Relaxed crystal structures

CaUF6 (P31m), relaxed in r2SCAN+U:
{"group": "P31m", "cell": {"a": 7.016, "c": 7.08}, "sites": [["Ca", "3c", 0.3297, 0, 0], ["U", "3c", 0.6778, 0, 0.4901], ["F", "1a", 0, 0, 0.3941], ["F", "1a", 0, 0, 0.9718], ["F", "2b", "1/3", "2/3", 0.0277], ["F", "2b", "1/3", "2/3", 0.5326], ["F", "3c", 0.2369, 0, 0.6654], ["F", "3c", 0.3676, 0, 0.349], ["F", "3c", 0.5947, 0, 0.7828], ["F", "3c", 0.6966, 0, 0.1841]]}

CaThF6 (P321), relaxed in r2SCAN+U:
{"group": "P321", "cell": {"a": 7.099, "c": 7.157}, "sites": [["Th", "3e", 0.6561, 0, 0], ["Ca", "3f", 0.3346, 0, 0.5], ["F", "6g", 0.3856, 0.0679, 0.8406], ["F", "6g", 0.6495, 0.9416, 0.6947], ["F", "2d", "1/3", "2/3", 0.9238], ["F", "2d", "1/3", "2/3", 0.4561], ["F", "1a", 0, 0, 0], ["F", "1b", 0, 0, 0.5]]}

NaUF4 (P3), relaxed in r2SCAN+U:
{"group": "P3", "cell": {"a": 6.15, "c": 7.587}, "sites": [["Na", "1a", 0, 0, 0.05], ["Na", "1a", 0, 0, 0.5586], ["U", "1b", "1/3", "2/3", 0.1948], ["U", "1b", "1/3", "2/3", 0.7105], ["U", "1c", "2/3", "1/3", 0.4435], ["Na", "1c", "2/3", "1/3", 0.9413], ["F", "3d", 0.0916, 0.3929, 0.4519], ["F", "3d", 0.0866, 0.3923, 0.9519], ["F", "3d", 0.9184, 0.6231, 0.6827], ["F", "3d", 0.9205, 0.6275, 0.2093]]}

Li3UF6 (P4/nmm), relaxed in r2SCAN+U:
{"group": "P4/nmm", "origin": 1, "cell": {"a": 4.123, "c": 13.135}, "sites": [["U", "2c", 0, 0.5, 0.1256], ["Li", "4f", 0, 0, 0.352], ["Li", "2c", 0, 0.5, 0.5001], ["F", "2a", 0, 0, 0], ["F", "4f", 0, 0, 0.2021], ["F", "2c", 0, 0.5, 0.3376], ["F", "2c", 0, 0.5, 0.6424], ["F", "2b", 0, 0, 0.5]]}

Li3UF6 (P21/m), relaxed in r2SCAN+U:
{"group": "P2_1/m", "cell": {"a": 7.135, "b": 4.071, "c": 8.038, "beta": 115.34}, "sites": [["Li", "2e", 0.1021, 0.25, 0.2458], ["Li", "2e", 0.1888, 0.25, 0.9044], ["Li", "2e", 0.6789, 0.25, 0.8438], ["U", "2e", 0.6949, 0.25, 0.3838], ["F", "2e", 0.094, 0.25, 0.4773], ["F", "2e", 0.313, 0.25, 0.1628], ["F", "2e", 0.3901, 0.25, 0.8237], ["F", "2e", 0.4916, 0.25, 0.5759], ["F", "2e", 0.8184, 0.25, 0.1115], ["F", "2e", 0.8962, 0.25, 0.7457]]}

Li3LaF6 (P21/m), relaxed in r2SCAN+U:
{"group": "P2_1/m", "cell": {"a": 7.157, "b": 4.004, "c": 8.66, "beta": 117.52}, "sites": [["Li", "2e", 0.0918, 0.25, 0.2256], ["Li", "2e", 0.203, 0.25, 0.9163], ["Li", "2e", 0.6744, 0.25, 0.8305], ["La", "2e", 0.7074, 0.25, 0.4122], ["F", "2e", 0.064, 0.25, 0.436], ["F", "2e", 0.3365, 0.25, 0.1786], ["F", "2e", 0.3418, 0.25, 0.7812], ["F", "2e", 0.4791, 0.25, 0.569], ["F", "2e", 0.8164, 0.25, 0.069], ["F", "2e", 0.8907, 0.25, 0.7481]]}

Li3UF6 (Cmcm), relaxed in r2SCAN+U:
{"group": "Cmcm", "cell": {"a": 4.018, "b": 8.912, "c": 11.803}, "sites": [["U", "4c", 0, 0.8522, 0.25], ["Li", "4b", 0, 0.5, 0], ["Li", "8f", 0, 0.1877, 0.0661], ["F", "4a", 0, 0, 0], ["F", "4c", 0, 0.1253, 0.25], ["F", "8f", 0, 0.699, 0.0791], ["F", "8f", 0, 0.3893, 0.1391]]}

Li3UF6 (Cmcm), relaxed in HSE06:
{"group": "Cmcm", "cell": {"a": 4.029, "b": 8.96, "c": 11.854}, "sites": [["U", "4c", 0, 0.8509, 0.25], ["Li", "4b", 0, 0.5, 0], ["Li", "8f", 0, 0.1868, 0.0655], ["F", "4a", 0, 0, 0], ["F", "4c", 0, 0.1193, 0.25], ["F", "8f", 0, 0.6995, 0.0799], ["F", "8f", 0, 0.3864, 0.1399]]}

Li3UF6 (P21/m), relaxed in r2SCAN+U:
{"group": "P2_1/m", "cell": {"a": 8.493, "b": 3.997, "c": 12.962, "beta": 100.43}, "sites": [["Li", "2e", 0.0254, 0.25, 0.1341], ["Li", "2e", 0.1996, 0.25, 0.9365], ["Li", "2e", 0.2699, 0.25, 0.4055], ["Li", "2e", 0.5651, 0.25, 0.6614], ["Li", "2e", 0.614, 0.25, 0.4513], ["Li", "2e", 0.7901, 0.25, 0.9119], ["U", "2e", 0.0446, 0.25, 0.6462], ["U", "2e", 0.5452, 0.25, 0.1517], ["F", "2e", 0.0599, 0.25, 0.2769], ["F", "2e", 0.0792, 0.25, 0.4689], ["F", "2e", 0.2263, 0.25, 0.087], ["F", "2e", 0.2743, 0.25, 0.7844], ["F", "2e", 0.4094, 0.25, 0.5392], ["F", "2e", 0.4328, 0.25, 0.9611], ["F", "2e", 0.448, 0.25, 0.3239], ["F", "2e", 0.5979, 0.25, 0.8111], ["F", "2e", 0.7473, 0.25, 0.6011], ["F", "2e", 0.7784, 0.25, 0.3571], ["F", "2e", 0.7932, 0.25, 0.0677], ["F", "2e", 0.986, 0.25, 0.8717]]}

Li3UF6 (C2/m), relaxed in r2SCAN+U:
{"group": "C2/m", "cell": {"a": 8.795, "b": 3.958, "c": 13.232, "beta": 111.71}, "sites": [["U", "4i", 0.8521, 0, 0.2805], ["Li", "4i", 0.3402, 0, 0.4829], ["Li", "4i", 0.0981, 0, 0.1037], ["Li", "4i", 0.3649, 0, 0.0358], ["F", "4i", 0.1316, 0, 0.278], ["F", "4i", 0.4695, 0, 0.3905], ["F", "4i", 0.3397, 0, 0.1749], ["F", "4i", 0.8146, 0, 0.453], ["F", "4i", 0.61, 0, 0.112], ["F", "4i", 0.8723, 0, 0.0363]]}
